Relaxed structures from a DFT study of interstitial H in amorphous InGaZnO4 (cooled at 3 K/ps)

They can include metastable forms and reference structures, such as a clean host or a free molecule. Learned potentials proposed many of the starting structures, and made any amorphous part.

A periodic cell (Ga24HIn24O96Zn24, charge +1), relaxed in HSE06:
169
Lattice="12.7568 0 0 0 12.7568 0 0 0 12.7568" pbc="T T T"
Zn 2.558 10.67 0.133
O 9.629 1.121 0.212
O 12.415 8.253 0.164
O 4.863 4.035 0.266
O 4.819 10.376 0.367
O 9.89 10.495 0.422
O 5.185 7.354 0.474
O 2.52 8.658 0.463
Ga 8.609 9.048 0.473
O 1.673 5.408 0.631
O 5.156 0.767 0.716
O 9.55 7.451 0.661
Zn 12.554 4.716 0.943
Ga 4.258 8.756 1.084
In 11.906 10.132 1.175
Zn 5.702 2.597 1.273
O 11.759 2.977 1.321
Ga 8.396 4.365 1.287
Zn 5.28 5.645 1.253
In 6.232 11.71 1.299
O 2.607 2.366 1.488
In 1.161 7.409 1.502
Zn 12.435 0.989 1.595
O 7.586 2.761 1.836
O 7.133 5.579 1.783
O 2.45 11.812 1.78
Zn 8.909 1.252 1.966
Zn 2.57 4.297 2.028
O 7.765 9.665 2.003
O 12.21 6.168 2.209
O 11.466 12.038 2.206
O 7.879 12.447 2.429
In 3.635 0.764 2.501
O 9.728 4.795 2.474
O 0.585 9.267 2.606
In 9.377 10.983 2.642
In 10.283 6.906 2.651
O 10.671 9.223 2.791
O 4.206 5.272 2.905
O 3.934 8.901 2.921
O 5.029 2.356 3.132
O 5.069 12.048 3.061
In 11.043 3.302 3.283
O 2.056 6.771 3.272
In 1.937 10.644 3.368
O 12.562 1.382 3.514
O 1.329 3.869 3.52
Ga 7.156 6.062 3.552
Ga 3.873 7.118 3.648
O 9.53 1.964 3.727
Zn 7.595 2.73 3.834
O 8.576 7.196 3.788
Zn 7.458 8.817 3.905
Ga 4.816 3.901 4.027
O 5.853 7.295 3.999
Zn 4.816 10.295 4.044
Ga 12.059 9.252 4.053
Zn 6.711 12.444 4.096
Ga 11.732 12.465 4.135
In 0.518 5.689 4.253
Ga 1.251 2.244 4.361
O 6.649 4.405 4.406
O 2.614 0.943 4.458
O 6.67 10.505 4.52
O 0.128 11.006 4.511
O 9.946 11.78 4.495
O 12.036 7.377 4.552
O 11.675 4.423 4.854
O 7.302 1.242 5.07
O 3.13 10.604 5.064
O 3.599 3.869 5.404
O 3.625 7.091 5.495
In 9.353 0.872 5.683
O 11.194 9.429 5.734
O 11.433 0.658 5.798
Zn 5.514 7.232 6.138
O 0.993 2.455 6.244
Zn 10.403 4.752 6.205
Ga 3.098 5.497 6.235
Ga 11.27 7.648 6.196
O 8.265 9.15 6.15
In 3.011 12.399 6.199
O 8.922 3.409 6.346
Zn 9.69 10.596 6.257
Zn 7.287 4.459 6.373
O 9.829 6.572 6.395
O 1.267 5.594 6.473
O 5.212 12.294 6.48
Zn 6.148 1.292 6.593
O 7.054 6.303 6.636
O 5.228 9.065 6.624
O 1.182 8.841 6.703
In 6.69 10.509 6.664
Zn 3.007 2.602 6.759
In 3.208 9.081 6.813
O 8.33 12.006 6.778
In 12.734 10.47 6.927
O 1.048 12.259 6.943
Ga 12.754 1.012 6.998
Ga 8.348 7.512 6.964
O 6.011 3.195 7.222
H 5.281 3.863 7.238
O 4.434 5.353 7.466
Zn 0.478 4.027 7.609
O 10.94 11.02 7.824
O 3.374 1.056 7.883
O 11.829 7.57 7.918
O 9.87 1.315 8.034
Ga 9.434 3.106 8.112
O 10.982 4.136 8.095
O 3.266 10.935 8.095
In 1.01 7.098 8.206
O 2.415 3.596 8.403
O 2.995 7.606 8.352
O 6.578 0.979 8.529
In 4.918 12.284 8.606
O 12.668 1.631 8.722
O 8.58 7.928 8.731
In 8.335 12.47 8.806
O 6.732 10.872 8.888
Ga 3.751 4.749 8.993
Zn 10.384 7.524 9.137
Ga 6.499 2.659 9.313
O 8.111 3.589 9.294
O 0.357 5.198 9.255
O 0.331 10.275 9.302
Ga 2.041 11.053 9.447
Ga 10.982 1.263 9.64
In 2.047 1.866 9.598
Ga 11.128 10.603 9.592
Zn 8.054 9.415 9.727
O 5.021 3.654 9.757
Ga 11.467 4.614 9.959
O 9.292 10.899 10.024
O 1.636 12.647 10.232
O 10.095 5.936 10.303
O 9.098 0.84 10.403
In 3.393 7.968 10.35
O 1.378 7.327 10.529
O 5.276 8.614 10.508
O 11.167 8.831 10.516
O 11.008 2.892 10.575
O 3.597 5.638 10.641
O 4.808 12.159 10.64
O 11.447 12.368 10.594
Zn 8.4 4.997 10.702
O 2.557 9.953 10.865
O 6.44 2.058 11.168
O 1.378 3.229 11.204
In 1.434 5.301 11.239
O 6.664 5.622 11.208
In 0.52 9.096 11.155
In 5.869 10.453 11.215
O 3.401 1.696 11.308
Ga 5.162 4.589 11.342
Ga 0.312 12.447 11.477
Ga 5.023 0.944 11.638
Zn 6.365 7.439 11.649
Zn 8.265 2.07 11.716
O 7.648 8.931 11.667
O 12.066 5.292 11.841
In 9.298 12.052 11.866
In 10.948 7.072 11.963
O 7.236 11.719 12.22
O 8.928 3.892 12.341
O 0.438 10.86 12.413
Ga 2.085 2.157 12.528
Zn 10.707 2.809 12.471
O 0.605 0.983 12.699

A periodic cell (Ga24HIn24O96Zn24, charge +1), relaxed in r2SCAN:
169
Lattice="12.7568 0 0 0 12.7568 0 0 0 12.7568" pbc="T T T"
Zn 2.572 10.709 0.039
O 12.373 8.252 0.139
O 9.662 1.124 0.189
O 4.903 3.92 0.341
O 2.578 8.505 0.256
O 4.829 10.32 0.254
O 5.148 7.328 0.374
Ga 8.578 9.014 0.402
O 9.864 10.461 0.398
O 1.664 5.359 0.605
O 9.523 7.428 0.631
O 5.17 0.742 0.727
Zn 12.564 4.685 0.941
Ga 4.274 8.741 1.051
Zn 5.231 5.626 1.183
In 11.887 10.137 1.164
In 6.261 11.654 1.233
O 11.774 2.957 1.313
Ga 8.42 4.338 1.266
Zn 5.746 2.529 1.411
In 1.142 7.364 1.443
O 2.569 2.349 1.452
Zn 12.486 1.006 1.597
O 7.124 5.548 1.666
O 2.463 11.762 1.706
O 7.633 2.728 1.861
O 7.674 9.691 1.891
Zn 8.979 1.232 1.959
Zn 2.581 4.27 2.006
O 12.209 6.148 2.181
O 11.465 12.056 2.197
O 7.897 12.435 2.389
In 3.609 0.752 2.47
O 9.719 4.779 2.498
O 0.575 9.234 2.552
In 9.356 10.948 2.635
In 10.276 6.89 2.659
O 3.806 9.009 2.837
O 10.651 9.212 2.776
O 4.18 5.265 2.858
O 5.092 12.043 3.007
O 4.958 2.348 3.205
O 2.072 6.824 3.234
In 11.108 3.314 3.302
In 1.968 10.577 3.317
Ga 7.112 6.069 3.431
O 12.604 1.405 3.517
O 1.431 3.894 3.588
Ga 3.895 7.172 3.638
O 5.801 7.358 3.585
O 9.599 1.945 3.714
O 8.507 7.234 3.729
Zn 7.267 8.776 3.684
Zn 7.719 2.765 3.861
Ga 4.813 3.955 4.018
Ga 12.054 9.229 4.036
Zn 4.792 10.336 3.951
Zn 6.733 12.406 4.047
Ga 11.744 12.47 4.11
O 6.676 4.421 4.329
In 0.607 5.727 4.309
O 2.609 0.922 4.419
Ga 1.294 2.268 4.429
O 11.986 7.353 4.522
O 6.625 10.433 4.513
O 0.135 10.978 4.483
O 9.937 11.756 4.492
O 11.705 4.483 4.874
O 7.344 1.2 4.99
O 3.162 10.647 5.046
O 3.622 7.341 5.452
O 3.857 4.148 5.58
In 9.372 0.852 5.677
O 11.146 9.419 5.703
O 11.446 0.623 5.782
Zn 10.366 4.753 6.186
Ga 11.154 7.628 6.152
Zn 9.645 10.592 6.235
In 3.009 12.5 6.19
O 0.952 2.518 6.257
O 8.846 3.375 6.254
Zn 7.095 4.264 6.304
Ga 3.344 5.784 6.325
O 9.678 6.564 6.313
O 8.255 9.158 6.297
O 1.47 5.747 6.506
O 5.221 12.234 6.485
Zn 6.294 1.121 6.576
O 1.132 8.86 6.647
O 6.929 6.157 6.673
In 3.181 9.141 6.668
In 6.634 10.456 6.671
In 12.705 10.527 6.841
O 8.241 11.998 6.771
O 1.045 12.31 6.915
Ga 12.753 1.078 6.976
Zn 3.895 2.839 7.049
Ga 8.204 7.472 6.951
O 5.24 8.997 7.041
H 6.039 6.236 7.077
O 5.91 2.98 7.174
Zn 0.854 4.082 7.474
O 4.503 5.944 7.811
O 10.897 11.072 7.765
O 3.448 1.117 7.896
O 11.758 7.476 7.857
O 9.825 1.294 7.981
Ga 9.346 3.082 8.039
O 3.225 11.001 8.042
O 10.799 4.181 8.058
In 1.002 7.21 8.212
O 2.673 3.7 8.377
Zn 4.931 7.848 8.509
O 6.555 0.902 8.626
O 2.915 8.016 8.589
In 4.87 12.275 8.629
O 12.653 1.617 8.722
O 8.419 7.743 8.774
In 8.312 12.431 8.813
Ga 6.427 2.706 9.026
O 6.705 10.799 8.984
O 0.374 5.101 9.131
Zn 10.31 7.486 9.071
O 8.046 3.573 9.239
Ga 3.829 4.92 9.178
O 0.29 10.283 9.232
Ga 2.011 11.045 9.398
In 2.071 1.892 9.508
Ga 11.095 10.62 9.522
Ga 10.964 1.264 9.592
Zn 8.133 9.352 9.685
O 5.076 3.722 9.753
Ga 11.465 4.562 9.807
O 9.27 10.879 9.999
O 1.645 12.658 10.196
O 10.13 5.918 10.256
O 9.086 0.841 10.38
O 5.187 8.42 10.369
O 11.051 8.839 10.436
O 10.973 2.886 10.526
O 1.101 7.33 10.489
Zn 8.487 4.967 10.643
O 11.422 12.36 10.559
O 3.383 5.787 10.711
O 4.795 12.129 10.679
In 3.161 7.948 10.829
O 2.493 10.025 10.896
O 1.344 3.163 11.122
In 0.363 9.152 11.098
In 5.918 10.384 11.102
In 1.356 5.246 11.177
O 6.751 5.471 11.244
O 3.454 1.738 11.264
O 6.412 2.208 11.262
Ga 0.302 12.471 11.43
Ga 5.655 4.009 11.478
Zn 6.349 7.288 11.591
O 7.571 8.861 11.606
Ga 5.031 0.919 11.655
Zn 8.306 2.075 11.667
O 12.039 5.203 11.829
In 10.95 7.006 11.943
In 9.329 12.057 11.858
O 7.249 11.716 12.146
O 8.966 3.87 12.318
Zn 10.762 2.824 12.433
O 0.38 10.877 12.382
Ga 2.097 2.149 12.47
O 0.615 0.975 12.68

A periodic cell (Ga24HIn24O96Zn24, charge +1), relaxed in HSE06:
169
Lattice="12.7568 0 0 0 12.7568 0 0 0 12.7568" pbc="T T T"
O 12.385 8.257 0.135
Zn 2.555 10.694 0.058
O 9.648 1.113 0.182
O 4.928 3.925 0.326
O 2.585 8.507 0.259
O 4.845 10.321 0.262
O 5.158 7.331 0.394
Ga 8.587 9.026 0.392
O 9.874 10.467 0.388
O 1.647 5.368 0.609
O 9.538 7.442 0.6
O 5.172 0.745 0.715
Zn 12.541 4.707 0.944
Ga 4.279 8.743 1.05
Zn 5.233 5.623 1.191
In 11.891 10.131 1.16
In 6.256 11.676 1.224
O 11.766 2.964 1.321
Ga 8.409 4.319 1.263
O 2.583 2.343 1.445
Zn 5.733 2.53 1.416
In 1.144 7.369 1.445
Zn 12.481 1.011 1.6
O 7.126 5.533 1.672
O 2.474 11.759 1.731
O 7.626 2.723 1.877
O 7.711 9.679 1.899
Zn 8.961 1.227 1.956
Zn 2.568 4.271 2.01
O 12.194 6.176 2.185
O 11.462 12.043 2.197
O 7.904 12.412 2.379
In 3.608 0.757 2.486
O 9.725 4.776 2.465
O 0.583 9.243 2.546
In 10.252 6.887 2.611
In 9.372 10.941 2.622
O 3.818 9.001 2.835
O 10.663 9.203 2.764
O 4.177 5.264 2.86
O 5.101 12.057 2.995
O 4.943 2.358 3.208
O 2.073 6.813 3.223
In 11.088 3.317 3.296
In 1.951 10.588 3.327
Ga 7.112 6.06 3.429
O 12.605 1.393 3.521
O 1.431 3.893 3.599
Ga 3.892 7.178 3.641
O 5.803 7.341 3.596
O 9.604 1.94 3.713
O 8.513 7.216 3.708
Zn 7.258 8.766 3.671
Zn 7.724 2.758 3.879
Zn 4.775 10.357 3.942
Ga 4.81 3.963 4.023
Ga 12.057 9.219 4.027
Zn 6.753 12.382 4.039
Ga 11.74 12.462 4.105
O 6.673 4.42 4.335
In 0.605 5.724 4.297
O 2.613 0.93 4.43
Ga 1.285 2.264 4.431
O 6.606 10.423 4.518
O 0.127 10.971 4.473
O 9.931 11.746 4.48
O 12.05 7.367 4.552
O 11.692 4.493 4.846
O 7.36 1.179 4.997
O 3.147 10.657 5.045
O 3.612 7.353 5.452
O 3.872 4.166 5.59
In 9.374 0.818 5.67
O 11.151 9.415 5.693
O 11.437 0.611 5.778
Zn 10.365 4.756 6.182
Ga 11.184 7.632 6.153
Zn 9.641 10.57 6.236
In 3.001 12.502 6.198
O 0.928 2.521 6.252
O 8.837 3.395 6.254
Zn 7.082 4.271 6.313
Ga 3.352 5.799 6.33
O 9.701 6.581 6.305
O 8.235 9.154 6.291
O 1.484 5.755 6.522
O 5.215 12.227 6.499
Zn 6.304 1.103 6.581
O 6.942 6.162 6.71
O 1.138 8.887 6.68
In 3.175 9.153 6.671
In 6.627 10.451 6.669
In 12.701 10.534 6.829
O 8.241 11.987 6.782
O 1.034 12.311 6.889
Ga 12.745 1.078 6.969
Ga 8.227 7.473 6.952
Zn 3.9 2.845 7.058
H 6.054 6.246 7.106
O 5.218 9.025 7.059
O 5.91 2.965 7.176
Zn 0.874 4.089 7.479
O 4.5 5.95 7.821
O 10.905 11.043 7.76
O 3.441 1.112 7.894
O 11.778 7.468 7.855
O 9.821 1.294 7.979
Ga 9.341 3.077 8.025
O 10.79 4.176 8.056
O 3.212 11.015 8.052
In 1.01 7.213 8.216
O 2.678 3.691 8.391
Zn 4.917 7.86 8.516
O 6.551 0.894 8.628
O 2.908 8.019 8.591
In 4.863 12.274 8.627
O 12.652 1.605 8.716
O 8.455 7.765 8.761
In 8.3 12.422 8.816
Ga 6.424 2.699 9.025
O 6.71 10.794 8.993
O 0.371 5.096 9.144
Zn 10.334 7.482 9.074
O 8.046 3.557 9.234
Ga 3.828 4.921 9.185
O 0.283 10.3 9.256
Ga 2.005 11.048 9.41
In 2.069 1.889 9.513
Ga 11.101 10.628 9.522
Ga 10.962 1.265 9.585
Zn 8.134 9.357 9.693
O 5.086 3.735 9.751
Ga 11.461 4.555 9.798
O 9.281 10.885 9.997
O 1.637 12.663 10.198
O 10.142 5.914 10.259
O 9.084 0.824 10.371
O 5.168 8.431 10.385
O 11.061 8.839 10.442
O 10.976 2.882 10.525
O 1.095 7.34 10.488
Zn 8.494 4.961 10.636
O 11.423 12.369 10.557
O 3.355 5.799 10.698
O 4.818 12.133 10.669
In 3.145 7.954 10.82
O 2.482 10.022 10.9
O 1.363 3.168 11.125
In 0.362 9.158 11.098
In 5.917 10.387 11.109
O 6.405 2.205 11.247
In 1.345 5.247 11.181
O 6.759 5.48 11.233
O 3.443 1.72 11.261
Ga 0.297 12.471 11.431
Ga 5.68 4.013 11.47
Ga 5.025 0.923 11.648
Zn 8.302 2.065 11.645
Zn 6.337 7.295 11.6
O 7.567 8.869 11.607
O 12.04 5.219 11.834
In 10.969 7.019 11.927
In 9.324 12.054 11.851
O 7.256 11.698 12.155
O 8.948 3.853 12.316
Zn 10.748 2.814 12.436
O 0.376 10.879 12.386
Ga 2.097 2.141 12.469
O 0.615 0.971 12.682

A periodic cell (Ga24HIn24O96Zn24, charge +1), relaxed in r2SCAN:
169
Lattice="12.7568 0 0 0 12.7568 0 0 0 12.7568" pbc="T T T"
Zn 2.539 10.671 0.072
O 9.633 1.163 0.223
O 12.375 8.261 0.172
O 5.151 7.352 0.324
O 2.571 8.54 0.286
O 4.863 10.336 0.272
O 4.911 3.958 0.358
Ga 8.587 9.044 0.417
O 9.87 10.484 0.409
O 1.662 5.384 0.636
O 9.51 7.448 0.645
O 5.162 0.759 0.747
Zn 12.562 4.696 0.973
Ga 4.275 8.754 1.043
Zn 5.247 5.666 1.197
In 11.892 10.146 1.182
O 11.765 2.967 1.322
Ga 8.396 4.372 1.304
In 6.255 11.68 1.28
Zn 5.748 2.551 1.419
O 2.568 2.358 1.469
In 1.163 7.391 1.476
Zn 12.461 1.015 1.618
O 7.116 5.591 1.741
O 2.466 11.747 1.732
O 7.618 2.77 1.924
O 7.68 9.709 1.908
Zn 8.932 1.263 1.992
Zn 2.574 4.273 2.02
O 12.21 6.172 2.202
O 11.45 12.059 2.212
O 7.884 12.45 2.435
In 3.597 0.746 2.479
O 9.727 4.798 2.505
O 0.582 9.254 2.575
In 9.361 10.975 2.645
In 10.266 6.91 2.682
O 3.828 8.985 2.849
O 10.649 9.229 2.788
O 4.172 5.276 2.863
O 5.076 12.035 3.045
O 4.95 2.323 3.193
In 11.091 3.298 3.306
O 2.062 6.842 3.3
In 1.977 10.587 3.367
O 12.579 1.404 3.535
O 1.35 3.885 3.545
Ga 7.105 6.074 3.53
Ga 3.892 7.161 3.657
O 5.799 7.373 3.683
Zn 7.286 8.791 3.694
O 9.578 1.951 3.755
O 8.511 7.247 3.766
Zn 7.722 2.804 3.951
Ga 4.786 3.922 4.005
Ga 12.053 9.256 4.047
Zn 4.781 10.321 3.989
Zn 6.713 12.406 4.089
Ga 11.74 12.473 4.13
In 0.518 5.717 4.258
O 2.578 0.899 4.423
Ga 1.283 2.273 4.435
O 6.613 4.42 4.375
O 11.977 7.383 4.525
O 6.616 10.423 4.547
O 0.142 10.998 4.499
O 9.933 11.754 4.511
O 11.653 4.472 4.872
O 7.336 1.198 5.024
O 3.166 10.607 5.107
O 3.656 3.967 5.457
O 3.707 7.197 5.523
In 9.361 0.826 5.696
O 11.163 9.448 5.721
O 11.435 0.601 5.811
Zn 10.315 4.759 6.171
Ga 3.108 5.581 6.218
Ga 11.227 7.663 6.187
In 3.007 12.491 6.199
O 0.911 2.501 6.257
O 8.76 3.457 6.271
Zn 9.651 10.598 6.27
Zn 6.997 4.404 6.401
O 1.284 5.692 6.446
O 9.778 6.591 6.36
O 8.268 9.185 6.353
O 6.988 6.293 6.518
O 5.221 12.235 6.516
Zn 6.273 1.153 6.595
O 1.137 8.856 6.647
In 6.631 10.46 6.704
Zn 5.348 7.151 6.792
O 8.236 11.999 6.801
In 3.168 9.142 6.86
In 12.709 10.521 6.878
Ga 12.745 1.057 6.994
Ga 8.287 7.472 6.963
O 1.054 12.3 6.96
Zn 3.851 2.841 7.066
O 5.862 3.005 7.175
O 5.225 9.005 7.168
Zn 0.718 4.032 7.501
O 4.338 5.645 7.596
O 10.901 11.088 7.796
O 3.433 1.105 7.915
O 11.77 7.598 7.917
O 9.791 1.324 7.985
Ga 9.308 3.115 8.025
O 10.803 4.17 8.06
O 3.227 10.998 8.107
In 0.97 7.152 8.232
O 2.579 3.666 8.39
O 2.888 7.844 8.547
O 6.546 0.94 8.64
O 12.628 1.627 8.733
In 4.86 12.315 8.654
O 8.444 7.762 8.8
In 8.303 12.469 8.832
Ga 6.392 2.749 9.028
O 6.701 10.833 9.021
Ga 3.76 4.928 9.14
O 0.343 5.117 9.149
Zn 10.32 7.516 9.117
O 8.019 3.608 9.241
O 0.283 10.307 9.27
H 5.264 8.641 9.353
Ga 1.993 11.076 9.442
In 2.045 1.908 9.535
Ga 10.938 1.298 9.604
Ga 11.09 10.636 9.554
Zn 8.146 9.383 9.672
O 5.03 3.752 9.753
Ga 11.436 4.576 9.825
O 9.262 10.913 10.023
O 1.636 12.682 10.238
O 10.123 5.932 10.279
O 5.199 8.583 10.331
O 9.079 0.878 10.4
O 1.084 7.321 10.529
O 11.046 8.87 10.489
O 10.954 2.91 10.551
O 11.406 12.387 10.594
Zn 8.471 4.981 10.656
O 3.382 5.785 10.702
In 3.165 7.932 10.657
O 4.797 12.185 10.704
O 2.496 9.996 10.892
In 0.37 9.148 11.125
O 1.306 3.182 11.157
In 1.347 5.262 11.217
O 6.732 5.508 11.235
In 5.979 10.505 11.158
O 3.43 1.778 11.287
O 6.386 2.257 11.276
Ga 5.609 4.062 11.471
Ga 0.286 12.485 11.462
Zn 6.408 7.323 11.601
O 7.561 8.913 11.62
Ga 5.011 0.975 11.682
Zn 8.273 2.098 11.693
O 12.026 5.213 11.866
In 9.359 12.098 11.88
In 10.952 7.017 11.975
O 7.282 11.796 12.208
O 8.929 3.901 12.348
O 0.389 10.885 12.399
Ga 2.071 2.167 12.495
Zn 10.729 2.864 12.458
O 0.606 0.98 12.715

A periodic cell (Ga24HIn24O96Zn24, charge +1), relaxed in HSE06:
169
Lattice="12.7568 0 0 0 12.7568 0 0 0 12.7568" pbc="T T T"
Zn 2.498 10.649 0.108
O 9.626 1.152 0.217
O 12.385 8.266 0.17
O 4.931 3.962 0.339
O 5.136 7.354 0.334
O 2.559 8.571 0.332
O 4.892 10.334 0.286
Ga 8.596 9.055 0.409
O 9.88 10.488 0.399
O 1.649 5.398 0.641
O 9.525 7.46 0.619
O 5.162 0.761 0.738
Zn 12.542 4.719 0.972
Ga 4.274 8.762 1.049
Zn 5.241 5.664 1.198
In 11.893 10.138 1.181
O 11.757 2.977 1.33
Ga 8.387 4.355 1.295
In 6.251 11.701 1.273
Zn 5.735 2.553 1.42
O 2.58 2.354 1.463
In 1.163 7.399 1.487
Zn 12.457 1.021 1.62
O 7.114 5.576 1.73
O 2.473 11.749 1.767
O 7.612 2.765 1.932
O 7.716 9.699 1.916
Zn 8.918 1.258 1.989
Zn 2.558 4.276 2.026
O 12.196 6.194 2.21
O 11.448 12.046 2.21
O 7.893 12.429 2.425
In 3.599 0.753 2.495
O 9.728 4.798 2.47
In 10.246 6.907 2.642
O 0.583 9.264 2.578
In 9.375 10.968 2.634
O 10.656 9.222 2.778
O 4.17 5.274 2.863
O 3.843 8.978 2.859
O 5.088 12.051 3.037
O 4.94 2.333 3.194
In 11.07 3.306 3.299
O 2.062 6.83 3.296
In 1.959 10.596 3.382
O 12.578 1.393 3.538
Ga 7.105 6.065 3.51
O 1.345 3.885 3.557
Ga 3.892 7.163 3.659
O 8.514 7.229 3.742
O 5.803 7.357 3.674
Zn 7.274 8.778 3.677
O 9.582 1.95 3.754
Zn 7.72 2.795 3.961
Ga 4.786 3.93 4.006
Ga 12.05 9.248 4.042
Zn 4.769 10.342 3.983
Zn 6.737 12.382 4.083
Ga 11.734 12.467 4.125
In 0.511 5.717 4.251
O 2.583 0.914 4.435
Ga 1.271 2.271 4.437
O 6.614 4.423 4.375
O 12.02 7.395 4.548
O 0.132 10.995 4.494
O 9.927 11.748 4.499
O 6.603 10.412 4.555
O 11.636 4.485 4.846
O 7.352 1.18 5.031
O 3.155 10.627 5.107
O 3.67 3.98 5.463
O 3.711 7.196 5.521
In 9.364 0.799 5.688
O 11.164 9.448 5.713
O 11.426 0.589 5.809
Zn 10.314 4.769 6.172
Ga 3.109 5.588 6.215
Ga 11.232 7.669 6.182
In 3.001 12.499 6.205
O 0.887 2.502 6.251
O 8.755 3.477 6.276
Zn 9.648 10.584 6.276
Zn 6.996 4.416 6.403
O 1.29 5.692 6.447
O 9.781 6.607 6.351
O 8.253 9.186 6.362
O 5.218 12.225 6.531
Zn 6.285 1.138 6.6
O 6.979 6.303 6.573
O 1.144 8.886 6.667
In 6.626 10.457 6.704
Zn 5.331 7.156 6.819
O 8.239 11.994 6.812
In 3.164 9.165 6.865
In 12.707 10.528 6.865
O 1.047 12.301 6.937
Ga 12.737 1.055 6.989
Ga 8.292 7.474 6.973
Zn 3.857 2.844 7.07
O 5.865 2.996 7.174
O 5.211 9.019 7.173
Zn 0.736 4.035 7.502
O 4.314 5.644 7.608
O 10.915 11.06 7.796
O 3.432 1.097 7.91
O 11.782 7.582 7.904
O 9.791 1.326 7.985
Ga 9.307 3.112 8.017
O 10.796 4.167 8.06
O 3.219 11.005 8.122
In 0.969 7.147 8.222
O 2.58 3.645 8.403
O 2.876 7.842 8.52
O 6.544 0.934 8.642
O 12.63 1.611 8.73
In 4.856 12.314 8.653
O 8.476 7.78 8.797
In 8.295 12.461 8.836
Ga 6.392 2.744 9.02
O 6.709 10.829 9.032
Ga 3.756 4.911 9.148
Zn 10.342 7.511 9.118
O 8.021 3.592 9.239
O 0.344 5.118 9.154
O 0.279 10.319 9.298
H 5.281 8.666 9.364
In 2.041 1.9 9.543
Ga 1.991 11.072 9.459
Ga 10.938 1.298 9.6
Ga 11.1 10.641 9.557
Zn 8.146 9.387 9.683
O 5.041 3.755 9.754
Ga 11.438 4.571 9.818
O 9.277 10.917 10.022
O 1.631 12.68 10.241
O 10.136 5.927 10.283
O 5.187 8.599 10.334
O 9.081 0.862 10.392
O 1.091 7.33 10.521
O 11.061 8.863 10.493
O 10.964 2.906 10.55
Zn 8.479 4.978 10.647
In 3.159 7.936 10.601
O 11.409 12.394 10.595
O 3.36 5.8 10.681
O 4.821 12.188 10.695
O 2.489 9.977 10.895
In 0.375 9.147 11.128
O 1.331 3.194 11.16
In 1.344 5.271 11.224
O 6.741 5.518 11.225
In 5.98 10.511 11.171
O 3.418 1.755 11.283
O 6.382 2.251 11.27
Ga 5.641 4.061 11.464
Ga 0.282 12.485 11.464
Zn 6.392 7.328 11.616
O 7.556 8.917 11.625
Ga 5.006 0.977 11.677
Zn 8.272 2.087 11.674
O 12.033 5.235 11.867
In 9.357 12.095 11.875
In 10.967 7.03 11.961
O 7.291 11.782 12.216
O 8.916 3.884 12.342
O 0.389 10.886 12.403
Ga 2.073 2.163 12.495
Zn 10.719 2.852 12.46
O 0.605 0.98 12.714
